Relaxed structures from a DFT study of the reaction Si2H6(g) → Si2H5* + H* (dissociative adsorption) at the two atoms of one dimer (bare Si and bare Si) on clean Si0.25Ge0.75(001)-2×1

They can include metastable forms and reference structures, such as a clean host or a free molecule. Learned potentials proposed many of the starting structures, and made any amorphous part.

A slab (Ge83H32Si29), relaxed in r2SCAN+rVV10 with the first 64 atoms held:
144
Lattice="15.8444 0 0 0 15.8444 0 0 0 27.5" pbc="T T F"
H 1.981 0.81 6
H 5.942 0.81 6
H 9.903 0.81 6
H 13.864 0.81 6
H 1.981 3.152 6
H 5.942 3.152 6
H 9.903 3.152 6
H 13.864 3.152 6
H 1.981 4.771 6
H 5.942 4.809 6.032
H 9.903 4.771 6
H 13.864 4.771 6
H 1.981 7.113 6
H 5.942 7.075 6.032
H 9.903 7.113 6
H 13.864 7.113 6
H 1.981 8.732 6
H 5.942 8.732 6
H 9.903 8.732 6
H 13.864 8.77 6.032
H 13.864 11.036 6.032
H 1.981 11.074 6
H 5.942 11.074 6
H 9.903 11.074 6
H 1.981 12.731 6.032
H 5.942 12.731 6.032
H 9.903 12.693 6
H 13.864 12.693 6
H 1.981 14.997 6.032
H 5.942 14.997 6.032
H 9.903 15.035 6
H 13.864 15.035 6
Ge 1.981 1.981 7
Ge 5.942 1.981 7
Ge 9.903 1.981 7
Ge 13.864 1.981 7
Ge 1.981 5.942 7
Si 5.942 5.942 7
Ge 9.903 5.942 7
Ge 13.864 5.942 7
Ge 1.981 9.903 7
Ge 5.942 9.903 7
Ge 9.903 9.903 7
Si 13.864 9.903 7
Si 1.981 13.864 7
Si 5.942 13.864 7
Ge 9.903 13.864 7
Ge 13.864 13.864 7
Ge 0 1.981 8.401
Ge 3.961 1.981 8.401
Si 7.922 1.981 8.401
Ge 11.883 1.981 8.401
Ge 0 5.942 8.401
Si 3.961 5.942 8.401
Ge 7.922 5.942 8.401
Ge 11.883 5.942 8.401
Ge 0 9.903 8.401
Ge 3.961 9.903 8.401
Ge 7.922 9.903 8.401
Si 11.883 9.903 8.401
Ge 0 13.864 8.401
Ge 3.961 13.864 8.401
Si 7.922 13.864 8.401
Ge 11.883 13.864 8.401
Si 7.905 0.003 9.718
Si 11.907 11.86 9.737
Ge 3.989 0 9.818
Ge 11.972 0.002 9.822
Si 15.83 0.003 9.793
Ge 7.841 3.933 9.784
Ge 3.976 3.995 9.786
Ge 11.889 3.96 9.824
Ge 15.762 3.963 9.809
Ge 0.026 7.924 9.827
Ge 3.997 7.894 9.799
Ge 7.918 7.918 9.818
Ge 11.951 7.944 9.787
Ge 3.945 11.881 9.821
Ge 7.878 11.911 9.787
Si 15.818 11.881 9.778
Ge 9.84 3.939 11.121
Ge 1.943 3.982 11.106
Ge 9.951 7.947 11.146
Si 2.026 7.964 11.125
Si 1.918 11.854 11.084
Ge 9.929 11.874 11.083
Si 1.964 15.831 11.068
Ge 9.888 15.796 11.065
Ge 13.842 11.889 11.203
Ge 6.008 -0.001 11.254
Si 13.936 0.028 11.257
Ge 13.827 3.932 11.339
Ge 5.907 3.965 11.315
Ge 5.966 7.918 11.299
Ge 13.902 7.92 11.296
Ge 5.92 11.9 11.295
Ge 1.975 1.946 12.44
Si 1.981 9.922 12.416
Ge 1.986 13.848 12.417
Si 9.883 13.844 12.428
Ge 9.873 1.929 12.49
Ge 9.912 5.926 12.517
Ge 1.979 5.994 12.491
Si 9.91 9.928 12.46
Si 13.867 1.929 12.696
Ge 5.959 9.911 12.741
Ge 13.867 9.925 12.72
Ge 13.863 13.896 12.666
Ge 5.905 1.965 12.755
Ge 13.914 5.944 12.786
Ge 5.969 5.951 12.785
Ge 5.969 13.881 12.762
Si 3.824 1.843 14.006
Ge 11.824 1.851 14.016
Ge 0.046 2.093 14.024
Ge 3.836 9.82 13.996
Ge 11.758 9.797 14.022
Ge 0.134 9.968 14.003
Ge 8.068 10.037 14.037
Ge 0.08 13.712 14.038
Si 8.084 13.772 13.973
Si 3.864 14.035 13.987
Ge 11.755 14.033 13.97
Ge 7.972 2.065 14.137
Si 0.121 5.833 14.078
Ge 3.883 6.072 14.108
Ge 11.829 6.086 14.109
Ge 8.031 5.839 14.159
Si 0.997 7.875 14.748
Ge 2.972 3.933 14.832
Si 8.966 7.939 14.788
Ge 10.858 11.931 14.811
Ge 2.986 11.962 14.793
Ge 0.984 15.831 14.829
Si 8.929 15.831 14.751
Ge 10.948 3.956 14.886
Si 11.183 7.962 15.512
Si 8.556 11.962 15.484
Ge 3.384 0.004 15.584
Ge 11.22 0.002 15.628
Ge 0.582 3.969 15.627
Ge 3.27 7.977 15.645
Ge 8.557 3.935 15.748
Ge 0.617 11.844 15.655

A slab (Ge83H38Si31), relaxed in r2SCAN+rVV10 with the first 64 atoms held:
152
Lattice="15.8444 0 0 0 15.8444 0 0 0 27.5" pbc="T T F"
H 1.981 0.81 6
H 5.942 0.81 6
H 9.903 0.81 6
H 13.864 0.81 6
H 1.981 3.152 6
H 5.942 3.152 6
H 9.903 3.152 6
H 13.864 3.152 6
H 1.981 4.771 6
H 5.942 4.809 6.032
H 9.903 4.771 6
H 13.864 4.771 6
H 1.981 7.113 6
H 5.942 7.075 6.032
H 9.903 7.113 6
H 13.864 7.113 6
H 1.981 8.732 6
H 5.942 8.732 6
H 9.903 8.732 6
H 13.864 8.77 6.032
H 13.864 11.036 6.032
H 1.981 11.074 6
H 5.942 11.074 6
H 9.903 11.074 6
H 1.981 12.731 6.032
H 5.942 12.731 6.032
H 9.903 12.693 6
H 13.864 12.693 6
H 1.981 14.997 6.032
H 5.942 14.997 6.032
H 9.903 15.035 6
H 13.864 15.035 6
Ge 1.981 1.981 7
Ge 5.942 1.981 7
Ge 9.903 1.981 7
Ge 13.864 1.981 7
Ge 1.981 5.942 7
Si 5.942 5.942 7
Ge 9.903 5.942 7
Ge 13.864 5.942 7
Ge 1.981 9.903 7
Ge 5.942 9.903 7
Ge 9.903 9.903 7
Si 13.864 9.903 7
Si 1.981 13.864 7
Si 5.942 13.864 7
Ge 9.903 13.864 7
Ge 13.864 13.864 7
Ge 0 1.981 8.401
Ge 3.961 1.981 8.401
Si 7.922 1.981 8.401
Ge 11.883 1.981 8.401
Ge 0 5.942 8.401
Si 3.961 5.942 8.401
Ge 7.922 5.942 8.401
Ge 11.883 5.942 8.401
Ge 0 9.903 8.401
Ge 3.961 9.903 8.401
Ge 7.922 9.903 8.401
Si 11.883 9.903 8.401
Ge 0 13.864 8.401
Ge 3.961 13.864 8.401
Si 7.922 13.864 8.401
Ge 11.883 13.864 8.401
Si 7.905 0.003 9.717
Si 11.906 11.858 9.736
Ge 3.991 0.002 9.817
Ge 11.968 0.001 9.825
Si 15.829 0.004 9.793
Ge 7.843 3.933 9.784
Ge 3.976 3.994 9.788
Ge 11.89 3.959 9.823
Ge 15.762 3.962 9.811
Ge 0.022 7.923 9.827
Ge 3.995 7.894 9.799
Ge 7.915 7.917 9.817
Ge 11.946 7.946 9.79
Ge 3.946 11.879 9.818
Ge 7.879 11.912 9.785
Si 15.819 11.881 9.776
Ge 9.845 3.942 11.12
Ge 1.941 3.979 11.109
Ge 9.943 7.947 11.149
Si 2.022 7.962 11.127
Si 1.922 11.848 11.08
Ge 9.928 11.878 11.082
Si 1.966 15.83 11.063
Ge 9.884 15.799 11.07
Ge 6.009 0 11.25
Ge 13.844 11.889 11.2
Si 13.934 0.027 11.259
Ge 13.826 3.933 11.341
Ge 5.909 3.966 11.315
Ge 5.964 7.917 11.3
Ge 13.899 7.922 11.299
Ge 5.92 11.897 11.291
Ge 1.977 1.94 12.445
Si 1.983 9.92 12.419
Ge 1.999 13.843 12.402
Si 9.882 13.847 12.429
Ge 9.873 1.934 12.491
Ge 9.91 5.925 12.519
Ge 1.976 5.993 12.494
Si 9.903 9.93 12.456
Si 13.866 1.928 12.702
Ge 5.968 9.91 12.74
Ge 13.869 9.931 12.723
Ge 13.865 13.893 12.664
Ge 5.909 1.965 12.753
Ge 13.913 5.946 12.788
Ge 5.971 5.951 12.786
Ge 5.977 13.881 12.754
Si 3.829 1.844 14.008
Ge 11.823 1.846 14.024
Ge 0.046 2.095 14.033
Ge 3.842 9.814 13.995
Ge 11.745 9.815 13.999
Ge 0.136 9.975 14.01
Ge 8.07 10.064 14.048
Ge 0.099 13.72 14.013
Si 8.085 13.759 13.979
Si 3.871 14.034 13.977
Ge 11.747 14.018 13.955
Ge 7.976 2.064 14.134
Si 0.12 5.84 14.084
Ge 3.882 6.072 14.105
Ge 11.827 6.082 14.113
Ge 8.034 5.845 14.163
Si 8.922 15.82 14.736
Ge 2.974 3.932 14.831
Si 1 7.88 14.755
Si 8.962 7.957 14.777
Ge 3.006 11.962 14.785
Ge 0.991 15.837 14.829
Ge 10.943 3.953 14.893
Ge 10.878 11.932 14.908
Si 11.181 7.979 15.485
Ge 3.391 0 15.581
Ge 0.588 3.973 15.632
Ge 0.644 11.863 15.631
Si 8.502 11.972 15.556
Ge 11.207 15.827 15.613
Ge 8.554 3.933 15.75
Ge 3.276 7.975 15.651
H 14.27 14.458 16.525
H 13.586 10.797 16.661
H 11.554 12.084 16.766
Si 12.864 11.78 17.501
Si 13.985 13.808 17.83
H 15.258 13.537 18.546
H 13.129 14.692 18.657
H 12.433 11.146 18.772

A slab (Ge83H38Si31), relaxed in r2SCAN+rVV10 with the first 64 atoms held:
152
Lattice="15.8444 0 0 0 15.8444 0 0 0 27.5" pbc="T T F"
H 1.981 0.81 6
H 5.942 0.81 6
H 9.903 0.81 6
H 13.864 0.81 6
H 1.981 3.152 6
H 5.942 3.152 6
H 9.903 3.152 6
H 13.864 3.152 6
H 1.981 4.771 6
H 5.942 4.809 6.032
H 9.903 4.771 6
H 13.864 4.771 6
H 1.981 7.113 6
H 5.942 7.075 6.032
H 9.903 7.113 6
H 13.864 7.113 6
H 1.981 8.732 6
H 5.942 8.732 6
H 9.903 8.732 6
H 13.864 8.77 6.032
H 13.864 11.036 6.032
H 1.981 11.074 6
H 5.942 11.074 6
H 9.903 11.074 6
H 1.981 12.731 6.032
H 5.942 12.731 6.032
H 9.903 12.693 6
H 13.864 12.693 6
H 1.981 14.997 6.032
H 5.942 14.997 6.032
H 9.903 15.035 6
H 13.864 15.035 6
Ge 1.981 1.981 7
Ge 5.942 1.981 7
Ge 9.903 1.981 7
Ge 13.864 1.981 7
Ge 1.981 5.942 7
Si 5.942 5.942 7
Ge 9.903 5.942 7
Ge 13.864 5.942 7
Ge 1.981 9.903 7
Ge 5.942 9.903 7
Ge 9.903 9.903 7
Si 13.864 9.903 7
Si 1.981 13.864 7
Si 5.942 13.864 7
Ge 9.903 13.864 7
Ge 13.864 13.864 7
Ge 0 1.981 8.401
Ge 3.961 1.981 8.401
Si 7.922 1.981 8.401
Ge 11.883 1.981 8.401
Ge 0 5.942 8.401
Si 3.961 5.942 8.401
Ge 7.922 5.942 8.401
Ge 11.883 5.942 8.401
Ge 0 9.903 8.401
Ge 3.961 9.903 8.401
Ge 7.922 9.903 8.401
Si 11.883 9.903 8.401
Ge 0 13.864 8.401
Ge 3.961 13.864 8.401
Si 7.922 13.864 8.401
Ge 11.883 13.864 8.401
Si 7.905 0.002 9.716
Si 11.906 11.858 9.738
Ge 3.987 0 9.819
Ge 11.973 0.001 9.822
Si 15.831 0.003 9.793
Ge 7.842 3.932 9.783
Ge 3.976 3.995 9.787
Ge 11.894 3.958 9.822
Ge 15.767 3.962 9.81
Ge 0.021 7.925 9.823
Ge 3.991 7.894 9.8
Ge 7.916 7.918 9.818
Ge 11.95 7.945 9.786
Ge 3.942 11.881 9.821
Ge 7.878 11.912 9.787
Si 15.818 11.881 9.778
Ge 9.845 3.936 11.114
Ge 1.945 3.986 11.111
Ge 9.951 7.947 11.144
Si 2.014 7.969 11.124
Si 1.918 11.858 11.088
Ge 9.928 11.875 11.086
Si 1.962 15.837 11.072
Ge 9.889 15.794 11.063
Ge 13.842 11.888 11.204
Si 13.937 0.026 11.257
Ge 13.831 3.931 11.338
Ge 5.908 3.965 11.313
Ge 5.963 7.916 11.298
Ge 13.901 7.918 11.296
Ge 5.918 11.898 11.294
Ge 6.007 15.841 11.251
Ge 1.988 1.948 12.447
Si 1.979 9.925 12.419
Si 9.882 13.846 12.432
Ge 1.99 13.853 12.42
Ge 9.88 1.928 12.484
Ge 9.917 5.92 12.509
Ge 1.981 6.007 12.486
Si 9.906 9.926 12.462
Si 13.877 1.927 12.697
Ge 5.956 9.908 12.741
Ge 13.87 9.924 12.721
Ge 13.867 13.894 12.667
Ge 5.91 1.962 12.75
Ge 13.922 5.942 12.786
Ge 5.969 5.951 12.784
Ge 5.966 13.879 12.762
Si 3.829 1.832 13.998
Ge 11.83 1.846 14.015
Ge 0.056 2.099 14.025
Ge 3.834 9.819 14
Ge 11.76 9.8 14.022
Ge 0.136 9.972 14.009
Ge 8.062 10.036 14.042
Ge 0.085 13.714 14.041
Si 8.08 13.769 13.977
Si 3.866 14.03 13.994
Ge 11.758 14.03 13.972
Ge 7.978 2.058 14.124
Si 0.128 5.823 14.082
Ge 8.038 5.833 14.147
Ge 3.864 6.076 14.073
Ge 11.831 6.08 14.108
Si 0.992 7.871 14.743
Si 8.962 7.936 14.784
Ge 10.854 11.93 14.811
Ge 2.986 11.96 14.802
Ge 0.99 15.837 14.824
Si 8.929 15.825 14.751
Ge 3.029 3.922 14.915
Ge 10.955 3.95 14.89
Si 11.179 7.96 15.502
Si 8.55 11.96 15.491
Ge 3.388 0.007 15.578
Ge 11.223 -0.001 15.63
Ge 3.266 7.969 15.633
Ge 8.557 3.927 15.732
Ge 0.579 3.962 15.651
Ge 0.619 11.848 15.656
H 4.043 3.805 16.596
H 6.209 6.521 16.576
H 2.673 5.401 17.79
Si 3.96 4.674 17.865
Si 5.819 6.099 17.944
H 6.952 5.398 18.595
H 5.433 7.286 18.746
H 3.908 3.673 18.959

A slab (Ge83H38Si31), relaxed in r2SCAN+rVV10 with the first 64 atoms held:
152
Lattice="15.8444 0 0 0 15.8444 0 0 0 27.5" pbc="T T F"
H 1.981 0.81 6
H 5.942 0.81 6
H 9.903 0.81 6
H 13.864 0.81 6
H 1.981 3.152 6
H 5.942 3.152 6
H 9.903 3.152 6
H 13.864 3.152 6
H 1.981 4.771 6
H 5.942 4.809 6.032
H 9.903 4.771 6
H 13.864 4.771 6
H 1.981 7.113 6
H 5.942 7.075 6.032
H 9.903 7.113 6
H 13.864 7.113 6
H 1.981 8.732 6
H 5.942 8.732 6
H 9.903 8.732 6
H 13.864 8.77 6.032
H 13.864 11.036 6.032
H 1.981 11.074 6
H 5.942 11.074 6
H 9.903 11.074 6
H 1.981 12.731 6.032
H 5.942 12.731 6.032
H 9.903 12.693 6
H 13.864 12.693 6
H 1.981 14.997 6.032
H 5.942 14.997 6.032
H 9.903 15.035 6
H 13.864 15.035 6
Ge 1.981 1.981 7
Ge 5.942 1.981 7
Ge 9.903 1.981 7
Ge 13.864 1.981 7
Ge 1.981 5.942 7
Si 5.942 5.942 7
Ge 9.903 5.942 7
Ge 13.864 5.942 7
Ge 1.981 9.903 7
Ge 5.942 9.903 7
Ge 9.903 9.903 7
Si 13.864 9.903 7
Si 1.981 13.864 7
Si 5.942 13.864 7
Ge 9.903 13.864 7
Ge 13.864 13.864 7
Ge 0 1.981 8.401
Ge 3.961 1.981 8.401
Si 7.922 1.981 8.401
Ge 11.883 1.981 8.401
Ge 0 5.942 8.401
Si 3.961 5.942 8.401
Ge 7.922 5.942 8.401
Ge 11.883 5.942 8.401
Ge 0 9.903 8.401
Ge 3.961 9.903 8.401
Ge 7.922 9.903 8.401
Si 11.883 9.903 8.401
Ge 0 13.864 8.401
Ge 3.961 13.864 8.401
Si 7.922 13.864 8.401
Ge 11.883 13.864 8.401
Si 7.904 0.002 9.716
Si 11.911 11.861 9.735
Ge 3.988 0 9.818
Ge 11.968 0.001 9.824
Si 15.827 0.003 9.794
Ge 7.845 3.934 9.788
Ge 3.976 3.994 9.789
Ge 11.89 3.959 9.823
Ge 15.761 3.963 9.812
Ge 0.025 7.922 9.826
Ge 3.993 7.894 9.796
Ge 7.917 7.919 9.816
Ge 11.954 7.944 9.782
Ge 3.944 11.881 9.821
Ge 7.882 11.911 9.789
Si 15.819 11.88 9.778
Ge 9.847 3.941 11.126
Ge 1.941 3.983 11.109
Ge 9.954 7.943 11.135
Si 2.024 7.964 11.128
Si 1.92 11.852 11.087
Ge 9.938 11.885 11.083
Si 1.963 15.83 11.066
Ge 9.882 15.801 11.068
Ge 13.843 11.887 11.203
Ge 6.007 0.001 11.252
Si 13.932 0.028 11.258
Ge 13.823 3.934 11.341
Ge 5.909 3.967 11.316
Ge 5.961 7.916 11.293
Ge 13.901 7.918 11.293
Ge 5.92 11.898 11.294
Ge 1.975 1.944 12.443
Si 1.981 9.92 12.421
Si 9.925 9.93 12.437
Ge 1.985 13.848 12.416
Si 9.878 13.851 12.435
Ge 9.872 1.929 12.494
Ge 9.91 5.929 12.513
Ge 1.971 5.996 12.498
Si 13.86 1.929 12.699
Ge 5.955 9.905 12.737
Ge 13.858 9.922 12.718
Ge 13.859 13.894 12.664
Ge 5.907 1.966 12.755
Ge 13.895 5.947 12.788
Ge 5.965 5.956 12.784
Ge 5.963 13.881 12.76
Si 3.826 1.845 14.008
Ge 11.819 1.852 14.025
Ge 0.042 2.093 14.025
Ge 3.836 9.817 14.005
Ge 11.753 9.767 14.027
Ge 0.127 9.968 14.001
Ge 8.093 10.021 13.979
Ge 0.078 13.714 14.034
Si 8.074 13.773 13.979
Si 3.861 14.033 13.988
Ge 11.753 14.027 13.973
Ge 7.972 2.07 14.138
Si 0.104 5.833 14.08
Ge 8.046 5.857 14.126
Ge 3.88 6.073 14.11
Ge 11.812 6.112 14.121
Si 0.98 7.872 14.748
Ge 2.97 3.932 14.832
Ge 10.864 11.91 14.792
Ge 2.985 11.963 14.797
Ge 0.98 15.835 14.829
Si 8.92 15.831 14.763
Ge 10.942 3.97 14.873
Si 8.911 7.954 14.934
Si 8.556 11.935 15.448
Ge 3.382 0.005 15.584
Ge 0.58 3.969 15.627
Ge 3.252 7.973 15.65
Si 11.224 7.97 15.602
Ge 0.617 11.845 15.647
Ge 11.216 15.842 15.631
Ge 8.56 3.958 15.726
H 6.214 9.28 16.466
H 8.268 7.99 16.607
Si 7.15 8.678 17.442
H 6.52 7.507 18.099
H 9.657 10.331 18.443
Si 8.261 10.148 18.896
H 7.537 11.438 18.939
H 8.255 9.519 20.243
